Relaxed structures: amorphous SiO2/HfO2 with an oxide layer of 75% Y and 25% Ce

Each slab has the added oxide between SiO2 below and HfO2 above. Learned potentials melted, quenched and relaxed it. DFT then relaxed only its middle, for up to 12 steps.

A slab (Ce2Hf24O109Si24Y6), relaxed in r2SCAN:
165
Lattice="10.5 0 0 0 10.5 0 0 0 29" pbc="T T F"
O 9.89 1.242 5.022
O 2.17 0.05 5.062
O 4.675 0.869 5.088
O 7.197 1.579 5.265
O 4.207 8.718 5.424
O 5.341 3.475 5.543
Si 0.76 0.581 5.715
Si 3.661 10.243 5.692
Si 5.706 1.906 5.807
O 4.379 6.017 5.801
O 2.787 3.875 5.904
Si 8.631 1.666 6.015
Si 4.265 4.461 6.256
Si 4.683 7.5 6.414
O 0.191 9.733 6.422
O 1.183 1.843 6.64
O 8.65 3.185 6.604
O 0.354 4.46 6.572
O 6.298 7.531 6.676
Si 1.56 3.396 6.851
O 8.454 5.859 6.979
Si 9.352 4.511 7.208
O 8.646 0.603 7.257
O 3.704 10.429 7.317
O 5.608 1.663 7.424
Si 7.62 7.162 7.563
O 8.622 8.437 7.56
Si 9.533 9.768 7.564
O 3.813 7.754 7.77
O 4.452 4.374 7.881
Si 4.726 0.668 8.347
O 2.054 3.38 8.397
O 9.582 4.357 8.804
O 1.561 8.07 8.818
Si 3.28 4.308 9.017
O 7.506 6.474 9.075
Si 2.985 7.418 9.078
O 10.103 9.62 9.11
O 5.769 10.348 9.272
O 3.658 1.315 9.413
O 2.833 5.83 9.379
Si 8.893 5.678 9.603
O 9.978 6.858 9.613
Si 0.281 8.274 9.782
O 3.932 3.673 10.35
O 3.695 8.195 10.3
Si 6.141 0.199 10.834
Si 3.851 2.119 10.823
O 7.648 0.589 11.079
O 8.629 5.052 11.071
O 0.726 8.246 11.335
O 5.218 1.454 11.395
Si 4.345 8.469 11.727
O 5.71 9.348 11.669
O 2.728 2.101 11.996
O 1.464 4.476 11.993
O 8.498 7.436 12.117
O 0.118 2.151 12.329
Si 8.368 5.794 12.482
O 4.6 7.058 12.456
Si 1.456 2.969 12.588
Y 8.675 1.484 12.658
Ce 1.119 6.47 12.678
O 3.304 9.31 12.682
O 6.93 5.356 13.048
Si 8.789 8.37 13.417
O 9.007 9.966 13.48
O 9.531 5.496 13.57
O 10.231 7.925 14.128
O 7.086 1.811 14.208
Ce 5.687 6.616 14.198
Si 3.558 9.704 14.225
O 1.615 3.155 14.269
O 2.215 6.373 14.328
O 4.515 0.564 14.354
O 7.693 7.755 14.481
O 2.245 10.365 14.915
Si 5.993 0.905 14.961
O 9.704 2.372 15.146
O 4.133 8.438 15.068
Y 0.172 9.816 15.143
O 6.569 9.988 15.416
Si 0.552 3.209 15.507
O 4.839 5.583 15.838
Y 9.132 6.548 15.752
O 7.547 4.968 16.04
O 5.625 1.854 16.25
Y 7.84 2.881 16.199
O 0.264 4.718 16.209
Y 2.929 6.912 16.296
Y 3.253 1.284 16.469
O 1.194 8.286 16.518
O 9.177 8.984 16.539
O 1.272 2.337 16.706
Hf 7.317 9.17 17.027
O 7.133 7.178 17.097
Hf 6.105 5.533 17.51
O 7.387 0.576 17.853
O 1.837 0.114 17.951
O 4.462 0.115 18.025
O 3.958 2.858 17.977
O 4.571 6.844 18.049
O 9.401 3.319 18.111
O 6.672 3.507 18.118
O 9.752 6.891 18.105
Hf 0.297 5.082 18.308
Hf 0.48 8.824 18.286
O 9.915 0.083 18.385
O 1.96 6.207 18.355
Hf 5.714 1.695 18.469
Hf 0.608 1.743 18.661
O 1.385 3.685 19.142
O 7.46 8.828 19.176
O 7.202 5.527 19.415
O 2.049 8.589 19.515
Hf 3.225 10.315 19.624
Hf 8.387 0.139 19.712
Hf 8.159 3.584 19.7
Hf 3.451 6.998 19.66
Hf 8.437 7.099 19.697
Hf 3.225 3.296 19.767
O 2.045 1.501 20.024
O 7.166 1.79 20.003
O 9.692 5.187 20.116
O 4.546 1.668 20.201
O 9.707 1.795 20.214
O 4.162 5.107 20.171
O 4.46 8.708 20.235
O 9.797 8.663 20.178
O 3.291 3.438 21.838
O 8.542 3.432 21.834
O 3.284 6.947 21.843
O 8.536 6.942 21.835
O 3.282 10.445 21.84
O 8.532 10.443 21.833
O 0.569 3.439 22.027
O 5.819 3.44 22.027
O 0.562 6.942 22.034
O 5.811 6.943 22.036
O 0.56 10.443 22.034
O 5.81 10.441 22.035
Hf 4.697 1.692 22.322
Hf 9.947 1.692 22.319
Hf 4.702 5.189 22.323
Hf 9.953 5.187 22.318
Hf 4.695 8.693 22.328
Hf 9.947 8.692 22.32
Hf 2.035 3.44 23.421
Hf 7.286 3.437 23.418
Hf 2.033 6.942 23.424
Hf 7.285 6.94 23.42
Hf 2.031 10.443 23.424
Hf 7.283 10.44 23.42
O 0.883 1.695 23.848
O 3.326 1.692 23.796
O 6.136 1.693 23.848
O 8.576 1.687 23.793
O 0.889 5.189 23.847
O 3.329 5.191 23.792
O 6.141 5.188 23.848
O 8.58 5.186 23.786
O 0.883 8.692 23.847
O 3.324 8.697 23.8
O 6.136 8.691 23.85
O 8.576 8.692 23.79

A slab (Ce2Hf24O109Si24Y6), relaxed in r2SCAN:
165
Lattice="10.5 0 0 0 10.5 0 0 0 29" pbc="T T F"
O 2.688 8.373 5.107
O 5.634 8.903 5.146
O 8.114 7.74 5.204
O 8.917 5.226 5.439
O 0.233 7.231 5.428
O 9.83 2.774 5.651
O 2.514 5.866 5.776
Si 4.132 8.754 5.808
O 1.936 1.716 5.927
O 7.098 3.295 5.855
Si 9.237 6.753 5.867
Si 1.753 7.309 5.954
Si 7.04 8.724 5.95
O 4.581 2.198 6.116
O 4.945 4.82 6.097
Si 8.638 3.799 6.152
O 7.721 10.191 6.17
O 3.812 10.216 6.416
O 10.269 0.332 6.523
Si 0.407 1.832 6.478
Si 5.612 3.394 6.52
Si 3.354 1.25 6.628
Si 3.883 5.871 6.672
O 4.424 7.41 6.696
Si 8.854 0.055 7.282
O 9.16 6.843 7.489
O 6.888 8.104 7.472
O 1.863 7.658 7.573
O 8.757 3.938 7.779
O 0.353 2.418 8.017
O 8.46 1.379 8.132
O 5.71 3.415 8.124
O 3.043 1.366 8.196
O 3.432 5.638 8.227
Si 8.254 7.881 8.344
O 9.001 9.326 8.327
Si 9.342 2.672 8.61
Si 2.546 6.866 8.851
Si 3.43 1.65 9.708
Si 5.373 3.77 9.653
O 3.774 7.592 9.695
O 7.942 7.28 9.801
O 1.452 6.369 9.902
O 4.784 0.807 10.033
O 3.854 3.239 9.988
O 5.441 5.333 10.027
O 9.312 3.006 10.166
O 6.336 2.863 10.617
Si 4.615 6.591 10.684
O 2.327 1.471 10.846
Si 5.84 1.369 11.126
O 7.049 0.312 11.217
Si 7.459 7.186 11.35
Si 1.78 5.959 11.459
O 5.808 7.355 11.474
O 1.294 4.418 11.66
O 3.437 5.985 11.655
Y 9.583 4.014 11.984
O 7.899 5.832 12.116
O 8.054 8.498 12.101
O 0.913 6.847 12.43
Si 7.815 10.053 12.422
Ce 2.62 2.782 12.505
O 9.2 0.344 12.615
O 5.143 1.584 12.575
O 1.262 10.129 12.666
O 0.429 2.279 12.792
Si 0.186 0.703 13.096
O 7.05 10.258 13.833
Y 1.108 8.356 13.908
O 8.617 3.858 13.997
O 3.09 4.399 14.082
Y 6.761 5.287 14.183
O 2.652 1.634 14.43
Hf 6.194 1.598 14.421
O 5.651 3.483 14.517
O 0.212 0.563 14.789
O 2.648 7.148 14.799
O 9.665 8.285 14.853
Si 3.365 5.74 14.986
O 4.926 6.245 15.003
Si 1.772 0.632 15.407
O 2.383 9.65 15.547
O 7.819 1.679 15.739
Ce 8.627 9.643 15.82
O 5.065 1.207 15.904
Y 3.707 3.014 15.996
Hf 8.813 3.509 15.964
Y 4.386 8.326 16.119
O 7.51 4.992 16.187
O 6.795 8.558 16.204
O 2.908 5.105 16.456
O 1.687 1.537 16.733
O 0.045 4.005 16.806
O 10.31 9.696 17.587
O 5.281 3.485 17.691
O 3.114 7.579 17.727
Y 6.449 1.445 17.758
O 5.148 9.831 17.811
Hf 1.412 4.97 17.924
O 5.529 6.762 17.861
O 8.024 3.232 17.954
O 0.504 6.77 17.965
O 7.843 10.204 17.988
O 2.562 3.078 18.161
Hf 6.766 5.082 18.202
O 8.082 6.778 18.162
Hf 6.719 8.428 18.343
Hf 1.404 8.597 18.312
O 2.391 10.445 18.369
Si 1.798 1.536 18.469
O 0.215 1.649 19.005
Hf 4.127 6.816 19.436
Hf 9.322 10.194 19.403
O 5.14 1.501 19.503
Hf 9.296 3.174 19.526
Hf 4.161 3.345 19.491
O 0.054 4.792 19.493
Hf 9.531 6.685 19.507
Hf 4.102 10.192 19.522
O 5.326 5.036 19.725
O 2.76 5.163 19.679
O 0.07 8.509 19.835
O 8.039 4.93 19.922
O 5.317 8.46 19.872
O 8.067 8.579 19.948
O 8.213 1.454 19.963
O 2.664 1.603 19.99
O 2.738 8.475 19.993
O 3.929 3.265 21.604
O 9.18 3.257 21.606
O 3.935 6.757 21.604
O 9.184 6.76 21.603
O 3.934 10.255 21.607
O 9.183 10.257 21.606
O 1.404 3.258 21.801
O 6.654 3.258 21.8
O 1.41 6.76 21.796
O 6.659 6.76 21.803
O 1.407 10.259 21.801
O 6.657 10.257 21.797
Hf 2.52 1.509 22.09
Hf 7.771 1.508 22.09
Hf 2.523 5.009 22.088
Hf 7.771 5.008 22.089
Hf 2.526 8.509 22.09
Hf 7.776 8.508 22.091
Hf 5.183 3.259 23.187
Hf 10.434 3.257 23.19
Hf 5.188 6.758 23.19
Hf 10.441 6.758 23.185
Hf 5.191 10.256 23.188
Hf 10.438 10.256 23.189
O 1.084 1.507 23.617
O 3.894 1.514 23.559
O 6.334 1.507 23.613
O 9.143 1.509 23.563
O 1.084 5.009 23.611
O 3.891 5.011 23.564
O 6.333 5.007 23.614
O 9.144 5.011 23.56
O 1.091 8.507 23.613
O 3.899 8.508 23.564
O 6.34 8.51 23.615
O 9.15 8.51 23.563

A slab (Ce2Hf24O109Si24Y6), relaxed in r2SCAN:
165
Lattice="10.5 0 0 0 10.5 0 0 0 29" pbc="T T F"
O 8.064 9.692 5.15
O 6.904 7.275 5.391
O 8.141 2.042 5.591
O 1.685 6.778 5.661
O 9.667 7.594 5.665
O 1.143 9.414 5.655
O 4.306 6.373 5.787
Si 8.178 8.204 5.855
O 1.596 1.596 5.969
O 2.412 4.269 6.029
Si 8.206 0.493 6.145
Si 0.683 7.931 6.189
O 10.346 3.455 6.344
Si 2.838 5.842 6.315
Si 5.647 7.048 6.443
Si 0.858 0.258 6.537
Si 1.409 3.101 6.602
O 9.749 0.4 6.659
Si 8.802 3.103 6.668
O 8.108 4.556 6.843
O 6.993 0.261 7.24
O 5.395 8.51 7.173
O 7.948 8.412 7.476
O 6.148 6.028 7.592
O 0.767 7.976 7.819
O 2.857 6.079 7.909
Si 6.639 9.309 7.908
O 8.52 2.298 8.064
O 1.36 10.481 8.06
O 1.627 2.932 8.189
Si 7.375 5.182 8.16
Si 0.899 9.18 8.91
O 6.852 3.969 9.094
O 8.28 5.969 9.301
O 6.528 9.815 9.412
O 3.837 2.315 9.515
Si 8.028 2.79 9.481
Si 2.346 6.003 9.489
Si 2.355 2.94 9.63
O 9.987 9.363 9.681
O 2.25 8.977 9.837
O 2.351 4.505 9.973
O 0.9 6.623 10.035
O 9.235 3.667 10.121
O 7.304 1.777 10.446
O 3.363 6.769 10.468
Si 8.655 5.09 10.644
O 5.069 8.366 10.683
Si 3.437 8.342 10.781
O 1.601 2.287 10.934
Si 6.277 9.386 10.94
Ce 5.357 2.668 10.967
Si 9.344 9.368 11.163
O 7.757 8.869 11.415
O 7.38 4.727 11.627
Si 0.432 6.739 11.606
O 4.476 4.208 11.657
O 9.671 5.732 11.686
O 9.497 0.245 11.902
O 10.135 8.171 11.972
O 5.625 10.45 12.03
O 3.206 9.209 12.147
O 3.594 1.404 12.336
Si 2.083 2.129 12.492
O 1.499 6.519 12.737
Si 4.11 10.399 12.793
O 8.773 3.007 13.14
Si 7.699 4.233 13.166
O 1.135 1.096 13.299
O 2.245 3.456 13.399
Hf 9.558 1.28 13.641
Y 4.174 4.692 13.74
O 4.205 6.884 13.695
O 6.281 3.664 13.801
O 8.066 5.377 14.23
Y 8.891 8.29 14.159
O 4.129 10.293 14.369
O 8.312 10.37 14.361
Y 2 7.15 14.738
O 6.404 8.273 14.736
O 0.544 8.8 14.807
Si 5.111 7.318 14.985
Ce 6.279 0.075 15.53
O 10.38 1.597 15.479
O 0.243 5.853 15.541
Y 1.672 0.173 15.554
Y 1.267 3.635 15.617
O 2.954 5.143 15.629
O 5.496 5.769 15.562
O 5.457 1.787 15.809
Hf 7.068 4.242 15.852
O 2.592 2.057 16.031
O 3.949 7.961 15.98
O 8.053 2.578 16.167
O 8.802 7.747 16.231
Si 9.592 6.304 16.567
O 8.429 5.254 16.864
Hf 4.126 5.403 17.34
O 8.004 10.445 17.424
Hf 9.34 1.745 17.476
O 5.726 3.929 17.471
O 2.75 10.185 17.488
Y 4.01 1.841 17.64
O 0.182 3.285 17.567
O 5.363 10.264 17.645
O 0.114 10.468 17.584
O 5.419 7.02 17.847
O 10.321 7.001 17.875
Hf 9.294 8.905 17.924
O 2.96 3.949 18.142
O 2.797 6.769 18.078
Hf 3.999 8.619 18.121
O 7.845 1.984 18.929
Hf 1.469 0.01 19.221
Hf 6.647 0.066 19.165
Hf 1.324 3.344 19.236
O 7.793 8.585 19.174
O 2.555 1.66 19.321
Hf 6.651 3.608 19.328
Hf 1.265 7.068 19.319
O 7.794 5.219 19.402
Hf 6.663 6.827 19.37
O 5.41 1.727 19.65
O 2.551 8.764 19.574
O 0.028 1.675 19.664
O 0.589 5.215 19.75
O 0.003 8.79 19.656
O 5.3 8.827 19.749
O 5.223 5.229 19.763
O 1.225 3.49 21.377
O 6.481 3.487 21.385
O 1.23 6.986 21.377
O 6.481 6.98 21.382
O 1.225 10.483 21.376
O 6.475 10.49 21.384
O 3.951 3.486 21.57
O 9.201 3.49 21.581
O 3.953 6.986 21.579
O 9.202 6.99 21.574
O 3.949 10.489 21.579
O 9.195 10.486 21.569
Hf 5.066 1.738 21.868
Hf 10.311 1.736 21.857
Hf 5.068 5.235 21.865
Hf 10.316 5.24 21.862
Hf 5.064 8.738 21.865
Hf 10.315 8.74 21.859
Hf 2.478 3.486 22.961
Hf 7.729 3.487 22.972
Hf 2.477 6.985 22.965
Hf 7.731 6.987 22.967
Hf 2.475 10.486 22.964
Hf 7.729 10.486 22.966
O 1.178 1.736 23.33
O 6.431 1.741 23.344
O 1.18 5.242 23.34
O 6.432 5.236 23.343
O 1.182 8.738 23.334
O 6.434 8.736 23.335
O 3.62 1.741 23.389
O 8.873 1.732 23.385
O 3.622 5.232 23.384
O 8.875 5.242 23.39
O 3.623 8.736 23.39
O 8.876 8.739 23.387

A slab (Ce2Hf24O109Si24Y6), relaxed in r2SCAN:
165
Lattice="10.5 0 0 0 10.5 0 0 0 29" pbc="T T F"
O 3.106 8.949 5.024
O 0.48 10.253 5.054
O 5.95 8.423 5.176
O 4.925 0.256 5.505
O 8.492 9.428 5.612
Si 4.584 9.181 5.702
Si 1.683 9.349 5.748
O 8.967 1.576 5.754
Si 9.61 0.079 5.932
O 7.892 6.78 5.851
Si 7.364 8.308 6.02
O 0.907 7.991 6.141
O 6.48 2.259 6.268
O 8.209 4.13 6.444
O 10.202 5.732 6.563
Si 5.309 1.259 6.709
Si 8.014 2.541 6.676
Si 8.597 5.654 6.795
O 3.987 2.076 7.078
O 2.145 10.183 7.06
Si 0.682 6.831 7.219
O 4.511 8.769 7.297
O 10.131 0.107 7.489
O 2.105 6.207 7.591
O 7.072 8.589 7.603
O 5.833 0.377 7.972
O 1.533 2.036 8.038
Si 1.116 0.447 8.053
O 8.243 2.182 8.248
Si 5.747 9.278 8.242
Si 3.064 2.583 8.276
O 3.358 4.165 8.343
O 8.265 6.064 8.344
O 0.012 7.313 8.624
Si 2.675 5.5 8.911
Si 9.143 6.947 9.427
O 3.882 6.455 9.512
O 1.447 10.316 9.463
O 3.462 1.788 9.63
O 5.341 8.736 9.716
O 9.272 0.479 9.849
Si 8.209 1.697 9.79
O 8.621 8.403 9.962
O 1.693 5.146 10.164
O 6.674 1.306 10.28
Si 4.306 7.694 10.469
O 9.359 6.103 10.773
O 2.873 8.456 10.78
Si 1.759 9.612 10.847
Si 9.245 9.657 10.805
O 8.644 2.803 10.914
Si 3.017 1.793 11.17
O 0.27 9.21 11.37
O 1.903 2.884 11.537
O 2.5 0.325 11.731
Si 5.928 1.246 11.707
Si 2.038 4.542 11.661
O 4.508 2.122 11.806
O 5.104 7.226 11.834
O 8.308 10.128 11.974
O 3.528 4.791 12.136
O 5.477 10.365 12.365
Si 8.331 2.902 12.509
O 6.83 2.16 12.775
O 0.972 5.08 12.804
Ce 9.271 6.263 12.896
O 8.131 4.401 13.026
O 9.468 2.109 13.368
Si 4.742 7.159 13.456
O 3.304 7.898 13.511
Y 4.697 3.62 13.577
Y 7.199 9.679 13.67
O 8.532 7.964 13.759
Ce 3.642 10.038 14.014
O 5.017 5.761 14.24
O 3.366 1.518 14.358
O 5.633 8.233 14.355
Hf 1.408 5.38 14.845
O 10.379 6.635 14.837
O 8.827 0.042 14.931
Si 9.453 1.525 14.894
O 3.038 4.166 14.894
O 1.478 9.124 14.92
O 5.771 0.1 15.291
Y 9.815 8.642 15.645
O 8.457 2.553 15.73
O 0.283 1.551 15.796
O 5.367 3.437 15.756
O 2.605 6.673 15.851
O 0.599 4.074 16.028
Y 2.302 2.389 16.124
Si 2.248 8.274 16.087
Hf 4.391 5.118 16.314
O 3.645 9.095 16.262
Hf 5.678 8.868 16.489
Y 6.56 1.793 16.643
O 7.719 8.26 16.656
O 5.15 6.903 16.993
Hf 9.734 3.182 17.27
O 1.144 8.343 17.277
O 2.849 4.355 17.505
O 2.852 1.083 17.741
O 6.592 10.34 17.696
O 9.107 4.908 17.862
O 9.413 10.058 18.116
O 5.488 4.777 18.16
O 8.316 2.149 18.353
Hf 7.973 8.73 18.563
O 5.618 1.952 18.752
O 0.425 2.276 18.809
O 5.344 8.704 18.781
Hf 5.167 6.715 19.026
O 2.925 6.819 18.999
O 9.655 7.626 19.165
Hf 2.394 4.869 19.346
O 7.209 6.95 19.309
Y 1.238 8.222 19.39
Hf 5.611 0.108 19.489
Hf 9.394 0.934 19.479
Hf 2.268 1.333 19.532
Hf 8.939 5.772 19.576
O 3.331 3.014 19.834
Hf 5.534 3.641 19.757
O 0.473 5.188 20.062
O 7.551 10.258 20.135
O 0.662 10.389 20.135
O 7.344 4.535 20.235
O 3.733 10.457 20.178
O 4.234 5.21 20.26
O 2.159 1.188 21.812
O 5.66 1.188 21.816
O 9.16 1.189 21.815
O 2.161 6.44 21.821
O 5.66 6.436 21.818
O 9.164 6.44 21.818
O 2.164 3.912 22.01
O 5.663 3.909 22.012
O 9.164 3.913 22.015
O 2.163 9.161 22.013
O 5.664 9.159 22.01
O 9.162 9.161 22.012
Hf 0.413 5.027 22.303
Hf 3.914 5.026 22.301
Hf 7.413 5.024 22.3
Hf 0.412 10.275 22.296
Hf 3.914 10.274 22.295
Hf 7.414 10.275 22.299
Hf 2.163 2.437 23.398
Hf 5.662 2.437 23.401
Hf 9.163 2.437 23.401
Hf 2.162 7.69 23.406
Hf 5.662 7.688 23.402
Hf 9.162 7.689 23.403
O 0.412 1.142 23.768
O 3.912 1.142 23.766
O 7.413 1.141 23.773
O 0.415 3.583 23.825
O 3.913 3.583 23.826
O 7.411 3.583 23.827
O 0.412 6.394 23.777
O 3.914 6.392 23.774
O 7.413 6.393 23.771
O 0.412 8.836 23.825
O 3.914 8.835 23.826
O 7.411 8.834 23.826

A slab (Ce2Hf24O109Si24Y6), relaxed in r2SCAN:
165
Lattice="10.5 0 0 0 10.5 0 0 0 29" pbc="T T F"
O 5.563 3.87 5.04
O 8.309 4.967 5.054
O 2.836 3.386 5.274
O 0.028 6.51 5.313
O 0.514 9.245 5.429
O 0.252 3.848 5.537
O 1.137 1.319 5.732
Si 7.028 4.199 5.742
Si 9.777 5.136 5.776
O 6.629 0.207 5.934
Si 4.324 3.213 5.916
O 9.182 0.542 5.953
O 4.456 1.588 6.045
O 7.637 2.713 5.95
Si 1.472 2.885 6.011
Si 0.607 7.782 6.144
O 4.326 9.26 6.093
Si 0.201 0.11 6.265
Si 7.81 1.194 6.45
Si 5.103 0.162 6.486
O 2.194 7.564 6.462
O 6.644 5.121 7.037
Si 3.623 8.075 7.032
O 4.559 6.758 7.246
O 4.365 4.037 7.339
O 9.522 5.233 7.363
O 10.154 7.907 7.467
O 1.792 2.909 7.602
Si 5.218 5.362 7.805
O 0.399 10.289 7.886
O 5.194 0.178 8.094
O 7.838 1.337 8.052
Si 8.349 5.795 8.353
O 7.716 7.224 8.415
O 3.38 8.829 8.458
Si 10.381 8.952 8.699
Si 2.159 2.968 9.164
O 8.895 9.285 9.16
Si 4.656 9.578 9.213
O 5.802 8.432 9.329
O 3.737 2.583 9.406
O 5.339 4.925 9.361
Si 7.472 1.286 9.624
O 8.339 4.882 9.615
Si 7.436 8.644 9.6
O 1.944 4.429 9.817
O 1.154 1.895 9.882
O 6.373 2.506 9.98
O 0.778 8.617 9.99
Si 4.985 3.421 10.059
O 7.019 10.331 10.11
O 8.864 1.832 10.395
O 4.089 10.177 10.615
O 7.823 7.759 10.928
Si 10.453 1.731 10.958
O 4.5 3.834 11.542
Y 8.472 3.967 11.51
Si 0.682 9.193 11.533
O 0.143 0.234 11.58
O 10.445 3.07 11.887
Ce 2.238 4.882 11.91
O 2.192 9.089 12.125
Si 3.699 9.79 12.162
Si 8.597 7.524 12.306
O 10.098 8.213 12.293
O 3.196 6.403 12.609
O 4.926 8.687 12.613
O 8.687 5.935 12.741
O 7.024 2.975 12.785
O 6.793 0.16 12.858
O 3.711 0.366 13.334
O 7.565 8.172 13.4
Si 6.309 9.221 13.418
Si 7.07 1.572 13.639
O 2.624 3.668 13.611
Y 4.85 3.583 13.706
O 8.525 1.468 14.324
O 5.548 5.503 14.412
Y 4.073 7.213 14.511
O 5.776 1.806 14.596
O 5.765 9.188 14.933
Y 7.649 5.564 14.952
O 2.203 6.111 15.193
Y 4.323 0.381 15.509
Y 1.67 3.768 15.567
O 3.337 8.809 15.908
O 0.111 7.965 16.049
O 7.603 3.598 16.129
Si 1.034 6.646 16.19
O 7.386 7.159 16.16
Hf 8.583 1.682 16.282
O 3.483 2.723 16.301
O 0.117 5.298 16.343
O 10.474 2.621 16.447
O 7.062 0.463 16.602
Ce 6.897 8.863 17.196
O 9.446 0.081 17.556
O 1.833 7.111 17.599
O 4.747 10.271 17.695
O 5.223 4.963 17.811
O 5.11 7.601 17.769
Hf 3.419 8.663 17.935
Hf 0.044 8.763 17.925
O 1.739 9.978 17.941
O 1.852 4.323 17.971
Hf 10.268 3.795 18.14
Hf 6.979 3.948 18.077
O 8.686 5.163 18.104
Hf 3.787 3.514 18.157
O 8.69 8.195 18.313
O 8.454 2.501 18.382
O 5.636 2.479 18.536
O 3.299 1.951 19.3
O 0.24 2.064 19.286
Hf 5.128 0.746 19.402
Hf 8.951 0.788 19.389
Hf 1.793 6.001 19.445
Hf 5.212 6.329 19.445
Hf 1.728 0.734 19.503
O 0.166 7.321 19.469
Hf 8.673 6.553 19.552
O 3.373 7.303 19.6
O 7.033 10.497 19.7
O 6.858 7.383 19.761
O 0.07 4.793 19.932
O 3.556 4.761 19.901
O 6.919 4.802 19.939
O 3.506 9.98 19.928
O 10.483 10.014 19.93
O 1.745 0.709 21.563
O 5.25 0.707 21.562
O 8.748 0.711 21.563
O 1.754 5.959 21.576
O 5.253 5.958 21.576
O 8.755 5.964 21.582
O 1.749 3.433 21.767
O 5.252 3.432 21.765
O 8.751 3.436 21.771
O 1.753 8.68 21.76
O 5.252 8.678 21.76
O 8.752 8.682 21.768
Hf 0.003 9.798 22.044
Hf 3.502 9.796 22.042
Hf 7.001 9.795 22.046
Hf 3.501 4.548 22.056
Hf 7.001 4.55 22.061
Hf 0.002 4.55 22.064
Hf 5.249 1.957 23.149
Hf 1.748 1.957 23.151
Hf 8.748 1.958 23.152
Hf 1.755 7.213 23.158
Hf 5.252 7.211 23.159
Hf 8.754 7.215 23.164
O 3.5 0.664 23.514
O 6.998 0.663 23.519
O 10.497 0.663 23.519
O 0.009 5.917 23.539
O 3.505 5.916 23.531
O 7.002 5.916 23.536
O -0.001 3.104 23.585
O 3.499 3.105 23.58
O 6.998 3.105 23.584
O 0.006 8.361 23.578
O 3.503 8.361 23.579
O 7 8.359 23.58

A slab (Ce2Hf24O109Si24Y6), relaxed in r2SCAN:
165
Lattice="10.5 0 0 0 10.5 0 0 0 29" pbc="T T F"
O 8.124 0.929 5.05
O 7.974 6.078 5.194
O 0.269 1.223 5.322
O 9.106 3.44 5.25
O 7.489 8.835 5.267
O 5.513 0.102 5.363
Si 9.298 1.867 5.688
Si 7.098 10.354 5.711
O 2.879 0.58 5.862
Si 7.268 7.373 5.947
O 4.642 2.486 5.955
Si 8.251 4.642 5.972
O 5.643 7.14 5.987
O 1.047 9.253 6.126
Si 1.318 0.357 6.242
Si 4.408 0.924 6.246
O 6.774 4.021 6.172
O 4.247 4.987 6.209
O 2.831 7.26 6.306
Si 5.257 3.793 6.641
Si 4.265 6.544 6.629
Si 1.547 7.996 7.033
O 7.22 0.104 7.323
O 9.171 1.807 7.308
O 0.276 7.023 7.315
O 9.016 5.047 7.361
O 8.074 7.434 7.381
O 4.71 0.629 7.836
O 1.049 0.831 7.779
Si 9.333 6.546 7.935
O 5.75 8.758 8.14
O 5.366 3.629 8.254
O 4.401 6.579 8.251
O 2.059 8.61 8.44
Si 6.03 10.327 8.377
Si 10.263 1.562 8.46
O 2.837 3.448 8.813
O 0.286 2.858 9.22
Si 5.073 7.733 9.208
O 9.458 0.647 9.532
Si 4.349 3.518 9.477
O 9.275 6.653 9.532
O 6.764 0.045 9.796
Si 1.599 3.47 9.9
Si 2.481 8.431 9.968
O 4.057 8.721 10.014
O 4.601 2.105 10.314
O 5.983 7.173 10.432
Si 8.281 10.493 10.401
O 1.006 4.832 10.529
O 2.339 6.937 10.523
O 4.432 4.668 10.565
O 8.791 8.985 10.72
Si 9.149 7.425 10.949
O 1.633 9.392 10.929
O 2.199 2.633 11.173
Si 1.303 6.121 11.468
Si 3.605 1.91 11.568
O 0.015 7.073 11.731
O 8.056 0.831 11.765
O 8.007 6.865 11.945
O 3.449 0.377 12.021
Si 6.434 7.23 11.998
Si 1.996 10.174 12.288
O 0.869 0.783 12.555
Y 3.975 4.949 12.582
O 6.114 8.662 12.727
O 2.019 5.725 12.839
O 4.103 2.71 12.918
O 5.773 6.151 13.021
Si 7.916 1.125 13.31
O 2.01 9.383 13.715
O 6.897 2.317 13.815
O 9.306 1.665 13.927
O 7.456 10.342 14.188
Si 6.284 9.216 14.266
Hf 0.566 0.569 14.504
O 4.282 4.714 14.827
O 4.956 9.929 14.901
Ce 4.882 2.238 14.955
O 8.421 5.298 15.198
Y 6.297 5.889 15.243
Y 8.437 3.153 15.324
O 6.8 8.062 15.285
O 10.005 9.646 15.302
O 2.287 0.705 15.692
Y 3.013 8.996 15.663
O 1.655 6.99 15.957
Hf 2.992 5.523 16.142
O 0.007 1.715 16.155
O 6.219 3.501 16.169
O 1.801 3.947 16.212
Y 9.86 6.652 16.253
O 4.45 7.132 16.268
O 4.008 2.365 16.859
Hf 9.294 10.423 16.982
O 8.238 1.873 17.145
Hf 1.806 2.204 17.091
O 9.759 8.374 17.567
O 7.325 6.779 17.665
Ce 5.841 8.284 17.681
O 9.809 5.118 17.803
O 3.909 9.479 17.846
O 3.902 4.902 17.905
O 7.45 9.915 17.905
Hf 5.336 3.294 18.192
O 0.233 0.02 18.328
Hf 8.918 3.176 18.515
O 7.139 4.227 18.504
O 0.44 3.004 18.614
O 2.638 1.565 18.945
O 5.607 1.515 19.119
O 1.478 6.956 19.252
Hf 0.06 8.539 19.35
Hf 3.774 0.041 19.526
Hf 7.506 5.953 19.545
O 5.521 6.812 19.54
Hf 0.319 5.355 19.605
Hf 7.272 0.333 19.711
O 8.775 1.706 19.831
Hf 3.788 5.671 19.77
O 9.316 6.902 19.831
Y 0.642 1.312 19.983
O 5.091 4.203 20.109
O 5.58 9.614 20.136
O 9 4.402 20.24
O 2.083 4.493 20.232
O 8.969 9.549 20.236
O 1.959 9.667 20.186
O 0.238 0.297 21.836
O 3.737 0.304 21.832
O 7.238 0.304 21.834
O 0.241 5.547 21.839
O 3.738 5.555 21.837
O 7.237 5.556 21.84
O 0.24 3.021 22.03
O 3.739 3.029 22.033
O 7.242 3.03 22.027
O 0.238 8.271 22.021
O 3.739 8.277 22.035
O 7.237 8.278 22.033
Hf 1.988 4.142 22.322
Hf 5.49 4.146 22.318
Hf 8.992 4.144 22.321
Hf 1.987 9.391 22.314
Hf 5.488 9.394 22.32
Hf 8.989 9.393 22.315
Hf 0.238 1.553 23.421
Hf 3.737 1.556 23.418
Hf 7.239 1.56 23.417
Hf 0.238 6.808 23.419
Hf 3.738 6.806 23.423
Hf 7.238 6.809 23.424
O 1.987 0.261 23.786
O 5.485 0.266 23.789
O 8.987 0.263 23.788
O 5.491 2.706 23.842
O 8.989 2.705 23.847
O 1.991 5.513 23.794
O 5.486 5.515 23.792
O 8.989 5.515 23.792
O 1.983 7.956 23.845
O 8.992 7.958 23.844
O 1.986 2.703 23.85
O 5.489 7.957 23.851
